Relaxed structures: P3121 GaPO4(10-10) on R-3 ZnPtF6(01-12)

1 cell of GaPO4(10-10) on 2 of ZnPtF6(01-12), with [1-210] along [2-1-10]; the film is strained by +0.9% and −2.4% in the plane and +1.2% along its normal. The learned potential PET-MAD placed the film on the substrate, for up to three pairs of terminations. DFT then relaxed up to 6 Å on each side of the interface, with the rest of the substrate held and the rest of the film rigid, and the same atoms of each slab alone.

The interface (60 F, 15 Ga, 60 O, 15 P, 10 Pt and 10 Zn atoms), relaxed in r2SCAN+rVV10:
170
Lattice="4.8846 0 0 0 10.7705 0 0 0 56" pbc="T T F"
F 3.167 4.907 7.021
F 3.167 10.292 7.021
F 0.874 0.302 8.193
F 1.583 2.999 8.173
F 0.874 5.687 8.193
F 1.583 8.384 8.173
Pt 2.44 4.661 8.747
Pt 2.44 10.046 8.747
Zn 0.079 1.945 8.931
Zn 0.079 7.33 8.931
F 3.281 0.951 9.3
F 4.012 3.636 9.276
F 3.281 6.336 9.3
F 4.012 9.021 9.276
F 1.676 4.379 10.567
F 1.676 9.764 10.567
F 0.845 1.685 10.718
F 0.845 7.071 10.718
F 3.326 2.418 11.843
F 3.326 7.803 11.843
F 4.087 5.148 11.86
F 4.087 10.534 11.86
Zn 2.434 4.13 12.418
Zn 2.434 9.515 12.418
Pt 0.007 1.435 12.46
Pt 0.007 6.82 12.46
F 1.589 0.464 13.035
F 0.797 3.119 13.021
F 1.589 5.849 13.035
F 0.797 8.504 13.021
F 4.093 1.187 14.212
F 4.093 6.572 14.212
F 3.234 3.893 14.28
F 3.234 9.278 14.28
F 1.645 1.961 15.471
F 0.853 4.616 15.456
F 1.645 7.346 15.471
F 0.853 10.001 15.456
Zn 0 0.955 16.048
Pt 2.442 3.647 16.048
Zn 0 6.34 16.048
Pt 2.442 9.033 16.048
F 4.031 2.679 16.639
F 3.24 5.334 16.624
F 4.031 8.064 16.639
F 3.24 10.719 16.624
F 1.651 3.402 17.816
F 1.651 8.787 17.816
F 0.791 0.723 17.884
F 0.791 6.108 17.884
F 3.296 1.446 19.06
F 4.087 4.176 19.075
F 3.296 6.831 19.06
F 4.087 9.561 19.075
Pt 4.875 0.474 19.632
Pt 0 5.859 19.645
Zn 2.444 3.171 19.668
Zn 2.44 8.547 19.651
F 0.796 2.142 20.209
F 1.581 4.9 20.232
F 0.794 7.54 20.221
F 1.556 10.258 20.236
F 4.05 0.213 21.371
F 4.135 5.618 21.421
F 3.229 2.896 21.458
F 3.162 8.381 21.548
F 0.861 3.584 22.621
F 1.652 0.907 22.741
F 1.684 6.475 22.723
F 0.881 9.115 22.918
Zn 4.828 0.062 23.173
Zn 0.055 5.319 23.238
Pt 2.427 2.63 23.254
Pt 2.51 8.112 23.346
F 3.203 4.323 23.755
F 4.105 7.137 23.766
F 4.018 1.68 23.893
F 3.36 9.763 23.971
F 1.674 2.366 24.974
O 0.539 5.262 25.094
F 1.907 7.909 25.213
O 3.211 5.743 26.241
P 4.551 5.045 26.299
O 4.46 3.593 26.846
Ga 1.863 6.943 26.89
O 0.343 8.256 27.108
O 0.619 5.613 27.526
O 3.014 7.526 28.22
P 4.285 8.397 28.294
O 3.774 9.842 28.545
Ga 0.141 3.979 28.58
O 3.383 4.696 29.054
O 0.701 2.626 29.639
O 0.222 8.036 29.56
O 1.276 0.243 30.042
Ga 2.965 10.324 30.12
O 1.255 5.259 30.197
P 2.784 4.994 30.411
P 0.484 1.426 30.593
O 3.893 1.033 30.681
Ga 0.248 6.749 30.784
O 3.42 6.206 31.09
O 3.034 3.765 31.277
O 2.839 8.985 31.393
O 0.906 1.811 32.036
O 1.057 7.378 32.246
Ga 1.952 3.205 32.578
P 1.939 8.589 32.58
O 1.056 9.799 32.915
O 0.912 4.6 33.124
O 2.846 8.189 33.746
O 2.951 2.616 33.975
O 3.521 0.195 34.317
O 3.776 5.395 34.289
P 0.354 4.998 34.492
Ga 0.346 10.382 34.48
P 2.794 1.409 34.911
Ga 2.792 6.794 34.921
O 1.331 1.012 35.112
O 1.081 6.21 35.09
O 0.508 3.786 35.421
O 0.402 8.989 35.656
O 3.349 1.811 36.279
O 3.499 7.378 36.489
Ga 4.395 3.205 36.821
P 4.382 8.589 36.823
O 3.498 9.799 37.158
O 3.354 4.6 37.366
O 0.404 8.189 37.989
O 0.509 2.616 38.218
O 1.333 5.395 38.532
O 1.078 0.195 38.559
P 2.796 4.998 38.734
Ga 2.789 10.382 38.723
P 0.352 1.409 39.154
Ga 0.35 6.794 39.164
O 3.523 6.21 39.333
O 3.773 1.012 39.355
O 2.951 3.786 39.664
O 2.844 8.989 39.899
O 0.906 1.811 40.521
O 1.057 7.378 40.731
Ga 1.952 3.205 41.064
P 1.939 8.589 41.066
O 1.056 9.799 41.401
O 0.912 4.6 41.609
O 2.848 8.199 42.238
O 2.886 2.528 42.477
O 3.483 0.124 42.758
O 3.772 5.368 42.792
P 0.357 4.993 42.987
Ga 0.271 10.165 43.004
P 2.796 1.324 43.394
Ga 2.821 6.814 43.456
O 1.131 6.16 43.577
O 1.276 0.987 43.721
O 0.508 3.781 43.91
O 0.525 8.808 44.113
O 3.436 1.676 44.747
Ga 0.27 2.343 44.921
O 3.62 7.258 44.986
P 4.57 8.408 45.41
O 3.615 9.674 45.526
O 0.778 2.507 46.589
O 0.516 8.12 46.573
Ga 3.13 10.669 46.898
O 1.389 0.151 47.01
P 0.741 1.404 47.743
O 4.131 0.963 47.874
O 1.372 1.863 48.966

The strained slab of P3121 GaPO4(10-10) alone (15 Ga, 60 O and 15 P atoms), relaxed in r2SCAN+rVV10:
90
Lattice="4.8846 0 0 0 10.7705 0 0 0 38.4" pbc="T T F"
O 0.739 6.103 7.493
O 3.222 5.813 8.25
P 4.658 5.386 8.422
O 4.761 3.844 8.643
Ga 1.808 6.935 8.915
O 0.432 8.376 9.083
O 0.482 5.779 9.868
O 3.06 7.614 10.124
P 4.33 8.488 10.246
Ga 0.12 3.963 10.514
O 3.794 9.923 10.491
O 3.258 4.454 10.951
O 0.7 2.604 11.55
O 0.24 8.138 11.534
O 1.268 0.239 11.994
Ga 2.963 10.338 12.078
O 1.276 5.198 12.246
P 2.806 4.927 12.329
P 0.48 1.427 12.537
O 3.887 1.05 12.641
Ga 0.325 6.761 12.669
O 3.483 6.2 12.819
O 3.127 3.795 13.299
O 2.849 8.988 13.33
O 0.916 1.817 13.974
O 1.066 7.384 14.184
Ga 1.962 3.211 14.516
P 1.948 8.595 14.518
O 1.065 9.805 14.853
O 0.921 4.606 15.062
O 2.855 8.195 15.684
O 2.96 2.622 15.913
O 3.785 5.401 16.227
O 3.53 0.2 16.255
P 0.363 5.003 16.43
Ga 0.355 10.388 16.418
P 2.803 1.415 16.849
Ga 2.801 6.8 16.859
O 1.34 1.018 17.05
O 1.09 6.216 17.028
O 0.517 3.792 17.359
O 0.411 8.995 17.594
O 3.358 1.817 18.216
O 3.508 7.384 18.426
Ga 4.404 3.211 18.759
P 4.391 8.595 18.761
O 3.507 9.805 19.096
O 3.363 4.606 19.304
O 0.413 8.195 19.927
O 0.518 2.622 20.156
O 1.087 0.2 20.497
O 1.342 5.401 20.47
P 2.805 5.003 20.672
Ga 2.798 10.388 20.661
P 0.361 1.415 21.091
Ga 0.359 6.8 21.102
O 3.782 1.018 21.293
O 3.532 6.216 21.271
O 2.96 3.792 21.602
O 2.853 8.995 21.837
O 0.916 1.817 22.459
O 1.066 7.384 22.669
Ga 1.962 3.211 23.002
P 1.948 8.595 23.004
O 1.065 9.805 23.339
O 0.921 4.606 23.547
O 2.857 8.205 24.176
O 2.895 2.534 24.415
O 3.492 0.13 24.696
O 3.781 5.374 24.73
P 0.366 4.999 24.925
Ga 0.28 10.17 24.941
P 2.805 1.33 25.332
Ga 2.83 6.819 25.394
O 1.141 6.165 25.515
O 1.285 0.992 25.659
O 0.517 3.787 25.848
O 0.534 8.814 26.051
O 3.445 1.682 26.685
Ga 0.279 2.349 26.859
O 3.629 7.263 26.924
P 4.579 8.414 27.348
O 3.624 9.679 27.464
O 0.787 2.513 28.527
O 0.525 8.126 28.511
Ga 3.139 10.675 28.836
O 1.398 0.157 28.948
P 0.75 1.41 29.68
O 4.14 0.969 29.812
O 1.381 1.869 30.904
